Relaxed structures: Pnma NiSi(001) on I41/a ZrGeO4(001)

3 cells of NiSi(001) on 2 of ZrGeO4(001), with [100] along [100]; the film is strained by −2.5% and −4.7% in the plane and +4.6% along its normal. The learned potential PET-MAD placed the film on the substrate, for up to three pairs of terminations. DFT then relaxed up to 6 Å on each side of the interface, with the rest of the substrate held and the rest of the film rigid, and the same atoms of each slab alone.

The interface (14 Ge, 30 Ni, 56 O, 30 Si and 14 Zr atoms), relaxed in r2SCAN+rVV10:
144
Lattice="4.8685 0 0 0 9.7371 0 0 0 46.08" pbc="T T F"
O 1.043 1.234 6.638
O 3.822 3.633 6.638
O 1.043 6.102 6.638
O 3.822 8.502 6.638
Ge 0 4.867 7.372
Ge 0 9.735 7.372
Zr 2.433 2.433 7.599
Zr 2.433 7.302 7.599
O 3.622 0.885 8.31
O 1.246 3.982 8.309
O 3.622 5.753 8.31
O 1.246 8.851 8.309
O 1.318 1.591 9.339
O 3.55 3.276 9.339
O 1.318 6.46 9.339
O 3.55 8.145 9.339
Ge 0 2.434 10.164
Zr 2.434 4.867 10.154
Ge 0 7.303 10.164
Zr 2.434 9.736 10.154
O 4.026 1.128 11.015
O 0.843 3.741 11.014
O 4.026 5.996 11.015
O 0.843 8.61 11.014
O 1.594 1.137 11.937
O 3.275 3.732 11.937
O 1.594 6.006 11.937
O 3.275 8.6 11.937
Zr 0 0 12.805
Ge 2.434 2.434 12.805
Zr 0 4.869 12.805
Ge 2.434 7.303 12.805
O 3.732 1.594 13.673
O 1.137 3.275 13.673
O 3.732 6.463 13.673
O 1.137 8.143 13.673
O 1.137 0.84 14.575
O 3.732 4.028 14.575
O 1.137 5.709 14.575
O 3.732 8.897 14.575
Ge 2.434 0 15.443
Zr 0 2.434 15.443
Ge 2.434 4.869 15.443
Zr 0 7.303 15.443
O 3.275 1.297 16.311
O 1.594 3.571 16.311
O 3.275 6.166 16.311
O 1.594 8.44 16.311
O 0.84 1.297 17.213
O 4.028 3.571 17.213
O 0.84 6.166 17.213
O 4.028 8.44 17.213
Ge 0 0 18.081
Zr 2.434 2.434 18.081
Ge 0 4.869 18.081
Zr 2.434 7.303 18.081
O 3.571 0.84 18.949
O 1.297 4.028 18.949
O 3.571 5.709 18.949
O 1.297 8.897 18.949
O 1.275 6.431 19.795
O 3.579 8.145 19.847
O 1.32 1.607 19.883
O 3.566 3.269 19.93
Zr 2.468 0.016 20.749
Zr 2.371 4.857 20.71
Ge 0.004 7.283 20.684
Ge 0.012 2.417 20.765
O 3.982 5.979 21.51
O 4.117 1.057 21.572
O 0.837 3.714 21.635
O 0.915 8.521 21.558
O 1.54 6.077 22.372
O 3.356 8.539 22.477
O 1.688 1.05 22.622
O 3.298 3.532 22.852
Zr 4.742 4.921 23.262
Ge 2.483 7.24 23.297
Zr 0.119 9.652 23.278
Ge 2.504 2.226 23.88
O 3.721 6.426 24.198
O 3.891 1.099 24.329
O 1.373 8.191 24.376
O 1.199 4.854 24.653
Si 1.874 5.016 26.118
Si 1.839 8.275 26.124
Si 1.899 2.131 26.253
Ni 3.409 0.269 26.602
Ni 3.408 6.618 26.741
Ni 3.443 3.663 26.891
Ni 1.026 0.3 27.23
Ni 1.051 6.628 27.445
Ni 1.018 3.648 27.623
Si 4.463 8.353 27.78
Si 4.426 1.908 27.879
Si 4.362 5.191 28.176
Si 2.632 0.275 28.768
Si 2.659 6.828 28.973
Si 2.682 3.505 29.08
Ni 1.101 8.42 29.545
Ni 1.109 1.867 29.595
Ni 1.143 5.176 29.69
Ni 3.549 1.761 30.234
Ni 3.542 8.517 30.209
Ni 3.578 5.199 30.344
Si 0.167 3.487 30.902
Si 0.188 6.844 30.925
Si 0.247 0.267 30.957
Si 1.97 1.909 31.829
Si 1.97 5.155 31.829
Si 1.97 8.401 31.829
Ni 3.477 0.285 32.519
Ni 3.477 3.531 32.519
Ni 3.477 6.777 32.519
Ni 1.044 0.285 33.16
Ni 1.044 3.53 33.16
Ni 1.044 6.776 33.16
Si 4.404 1.908 33.849
Si 4.404 5.154 33.849
Si 4.404 8.4 33.849
Si 2.632 0.287 34.728
Si 2.632 3.533 34.728
Si 2.632 6.779 34.728
Ni 1.128 1.91 35.429
Ni 1.128 5.156 35.429
Ni 1.128 8.401 35.429
Ni 3.551 1.909 36.036
Ni 3.551 5.155 36.036
Ni 3.551 8.401 36.036
Si 0.193 0.287 36.725
Si 0.193 3.533 36.725
Si 0.193 6.779 36.725
Si 1.974 1.911 37.675
Si 1.974 5.157 37.675
Si 1.974 8.403 37.675
Ni 3.464 0.289 38.261
Ni 3.464 3.535 38.261
Ni 3.464 6.78 38.261
Ni 0.997 0.288 38.9
Ni 0.997 3.534 38.9
Ni 0.997 6.779 38.9
Si 4.389 1.909 39.505
Si 4.389 5.155 39.505
Si 4.389 8.401 39.505

The strained slab of Pnma NiSi(001) alone (30 Ni and 30 Si atoms), relaxed in r2SCAN+rVV10:
60
Lattice="4.8685 0 0 0 9.7371 0 0 0 26.88" pbc="T T F"
Si 1.851 1.867 6.481
Si 1.999 4.963 7.208
Si 1.999 8.504 7.208
Ni 3.414 0.512 7.567
Ni 3.415 3.219 7.568
Ni 3.411 6.734 7.58
Ni 1.046 0.548 8.181
Ni 1.046 3.183 8.182
Ni 1.007 6.734 8.176
Si 4.476 4.989 8.595
Si 4.476 8.48 8.593
Si 4.335 1.865 9.033
Si 2.631 6.734 9.68
Si 2.619 0.219 9.757
Si 2.62 3.511 9.758
Ni 1.088 5.106 10.377
Ni 1.087 8.36 10.376
Ni 1.131 1.865 10.496
Ni 3.531 5.165 11.047
Ni 3.531 8.302 11.047
Ni 3.552 1.864 11.136
Si 0.171 0.205 11.736
Si 0.171 3.524 11.736
Si 0.2 6.733 11.722
Si 1.952 1.864 12.635
Si 1.952 5.11 12.635
Si 1.952 8.356 12.635
Ni 3.458 0.24 13.325
Ni 3.458 3.486 13.325
Ni 3.458 6.732 13.325
Ni 1.025 0.24 13.966
Ni 1.025 3.485 13.966
Ni 1.025 6.731 13.966
Si 4.386 1.863 14.654
Si 4.386 5.109 14.654
Si 4.386 8.355 14.654
Si 2.614 0.242 15.534
Si 2.614 3.488 15.534
Si 2.614 6.734 15.534
Ni 1.109 1.865 16.235
Ni 1.109 5.111 16.235
Ni 1.109 8.356 16.235
Ni 3.533 1.864 16.842
Ni 3.533 5.11 16.842
Ni 3.533 8.356 16.842
Si 0.174 0.242 17.531
Si 0.174 3.488 17.531
Si 0.174 6.734 17.531
Si 1.955 1.866 18.481
Si 1.955 5.112 18.481
Si 1.955 8.358 18.481
Ni 3.445 0.244 19.067
Ni 3.445 3.49 19.067
Ni 3.445 6.735 19.067
Ni 0.979 0.243 19.706
Ni 0.979 3.489 19.706
Ni 0.979 6.734 19.706
Si 4.37 1.864 20.311
Si 4.37 5.11 20.311
Si 4.37 8.356 20.311
